Relaxed surfaces of Hf2TeAsSi2 (Pmna)

Miller indices refer to the conventional cell with roughly a = 5.2 Å, b = 8.5 Å, c = 10.4 Å. A slab's termination, or an adsorbate's site, needn't be the most stable one. Unless it was free, the lattice is the bulk crystal's, which may come from another functional.

A (010) slab (4 As, 8 Hf, 8 Si and 4 Te atoms), relaxed in RPBE:
24
Lattice="5.2504 0 0 0 10.4973 0 0 0 21.6706" pbc="T T F"
Te 2.625 6.523 7.245
Te 0 9.223 7.245
As 2.625 1.292 7.893
As 0 3.957 7.893
Hf 0 1.363 8.714
Hf 2.625 3.885 8.714
Hf 0 6.542 8.688
Hf 2.625 9.204 8.688
Si 1.306 0 10.835
Si 3.944 0 10.835
Si 1.319 5.249 10.835
Si 3.931 5.249 10.835
Si 1.313 7.873 10.784
Si 3.938 7.873 10.784
Si 1.313 2.624 10.886
Si 3.938 2.624 10.886
Hf 2.625 1.293 12.983
Hf 0 3.956 12.983
Hf 2.625 6.612 12.956
Hf 0 9.134 12.956
As 0 6.54 13.777
As 2.625 9.206 13.777
Te 0 1.274 14.426
Te 2.625 3.975 14.426

A (010) slab with H added as an adsorbate (8 As, 1 H, 16 Hf, 16 Si and 8 Te atoms), relaxed in RPBE with the first 32 atoms held:
49
Lattice="-10.5008 0 0 -5.2504 -10.4973 0 0 0 21.6706" pbc="T T F"
Te -7.876 -3.975 5.995
Te -2.625 -3.975 5.995
Te -10.501 -1.274 5.995
Te -5.25 -1.274 5.995
As -13.126 -9.206 6.643
As -7.876 -9.206 6.643
As -10.501 -6.54 6.643
As -5.25 -6.54 6.643
Hf -10.501 -3.956 7.438
Hf -5.25 -3.956 7.438
Hf -7.876 -1.293 7.438
Hf -2.625 -1.293 7.438
Hf -10.501 -9.134 7.464
Hf -5.25 -9.134 7.464
Hf -13.126 -6.612 7.464
Hf -7.876 -6.612 7.464
Si -9.188 -2.624 9.534
Si -6.563 -2.624 9.534
Si -3.938 -2.624 9.534
Si -1.313 -2.624 9.534
Si -11.813 -7.873 9.636
Si -9.188 -7.873 9.636
Si -6.563 -7.873 9.636
Si -3.938 -7.873 9.636
Si -11.82 -5.249 9.585
Si -9.182 -5.249 9.585
Si -6.569 -5.249 9.585
Si -3.931 -5.249 9.585
Si -9.195 0 9.585
Si -6.557 0 9.585
Si -3.944 0 9.585
Si -1.306 0 9.585
Hf -13.124 -9.211 11.726
Hf -7.878 -9.211 11.726
Hf -10.501 -6.526 11.73
Hf -5.25 -6.547 11.732
Hf -7.894 -3.888 11.688
Hf -2.606 -3.888 11.688
Hf -10.501 -1.368 11.713
Hf -5.25 -1.332 11.706
As -7.866 -1.305 12.52
As -2.635 -1.305 12.52
As -10.501 -3.943 12.553
As -5.25 -3.935 12.67
Te -10.501 -9.206 13.17
Te -5.25 -9.214 13.155
Te -13.132 -6.518 13.164
Te -7.869 -6.518 13.164
H -5.25 -3.942 14.201

A (010) slab with OH added as an adsorbate (8 As, 1 H, 16 Hf, 1 O, 16 Si and 8 Te atoms), relaxed in RPBE with the first 32 atoms held:
50
Lattice="-10.5008 0 0 -5.2504 -10.4973 0 0 0 21.6706" pbc="T T F"
Te -7.876 -3.975 5.995
Te -2.625 -3.975 5.995
Te -10.501 -1.274 5.995
Te -5.25 -1.274 5.995
As -13.126 -9.206 6.643
As -7.876 -9.206 6.643
As -10.501 -6.54 6.643
As -5.25 -6.54 6.643
Hf -10.501 -3.956 7.438
Hf -5.25 -3.956 7.438
Hf -7.876 -1.293 7.438
Hf -2.625 -1.293 7.438
Hf -10.501 -9.134 7.464
Hf -5.25 -9.134 7.464
Hf -13.126 -6.612 7.464
Hf -7.876 -6.612 7.464
Si -9.188 -2.624 9.534
Si -6.563 -2.624 9.534
Si -3.938 -2.624 9.534
Si -1.313 -2.624 9.534
Si -11.813 -7.873 9.636
Si -9.188 -7.873 9.636
Si -6.563 -7.873 9.636
Si -3.938 -7.873 9.636
Si -11.82 -5.249 9.585
Si -9.182 -5.249 9.585
Si -6.569 -5.249 9.585
Si -3.931 -5.249 9.585
Si -9.195 0 9.585
Si -6.557 0 9.585
Si -3.944 0 9.585
Si -1.306 0 9.585
Hf -13.124 -9.207 11.727
Hf -7.878 -9.206 11.727
Hf -5.253 -6.556 11.726
Hf -10.498 -6.524 11.732
Hf -7.897 -3.889 11.688
Hf -2.602 -3.886 11.685
Hf -10.503 -1.368 11.712
Hf -5.248 -1.328 11.706
As -7.866 -1.304 12.502
As -2.634 -1.305 12.517
As -10.501 -3.942 12.568
As -5.25 -3.939 12.597
Te -10.502 -9.201 13.175
Te -5.249 -9.216 13.157
Te -13.132 -6.513 13.181
Te -7.867 -6.518 13.174
O -5.365 -3.835 14.464
H -4.59 -4.291 14.84

A (010) slab with OH added as an adsorbate (8 As, 1 H, 16 Hf, 1 O, 16 Si and 8 Te atoms), relaxed in RPBE with the first 32 atoms held:
50
Lattice="-10.5008 0 0 -5.2504 -10.4973 0 0 0 21.6706" pbc="T T F"
Te -7.876 -3.975 5.995
Te -2.625 -3.975 5.995
Te -10.501 -1.274 5.995
Te -5.25 -1.274 5.995
As -13.126 -9.206 6.643
As -7.876 -9.206 6.643
As -10.501 -6.54 6.643
As -5.25 -6.54 6.643
Hf -10.501 -3.956 7.438
Hf -5.25 -3.956 7.438
Hf -7.876 -1.293 7.438
Hf -2.625 -1.293 7.438
Hf -10.501 -9.134 7.464
Hf -5.25 -9.134 7.464
Hf -13.126 -6.612 7.464
Hf -7.876 -6.612 7.464
Si -9.188 -2.624 9.534
Si -6.563 -2.624 9.534
Si -3.938 -2.624 9.534
Si -1.313 -2.624 9.534
Si -11.813 -7.873 9.636
Si -9.188 -7.873 9.636
Si -6.563 -7.873 9.636
Si -3.938 -7.873 9.636
Si -11.82 -5.249 9.585
Si -9.182 -5.249 9.585
Si -6.569 -5.249 9.585
Si -3.931 -5.249 9.585
Si -9.195 0 9.585
Si -6.557 0 9.585
Si -3.944 0 9.585
Si -1.306 0 9.585
Hf -13.12 -9.182 11.724
Hf -7.88 -9.193 11.728
Hf -5.249 -6.607 11.712
Hf -10.499 -6.505 11.719
Hf -7.907 -3.894 11.686
Hf -2.589 -3.886 11.689
Hf -10.505 -1.366 11.68
Hf -5.233 -1.376 11.988
As -5.249 -4.043 12.31
As -7.932 -1.287 12.409
As -2.555 -1.293 12.488
As -10.496 -3.933 12.583
Te -5.245 -9.243 13.189
Te -10.505 -9.048 13.17
Te -13.146 -6.507 13.174
Te -7.851 -6.515 13.175
O -5.339 -1.593 14.016
H -4.568 -1.582 14.603
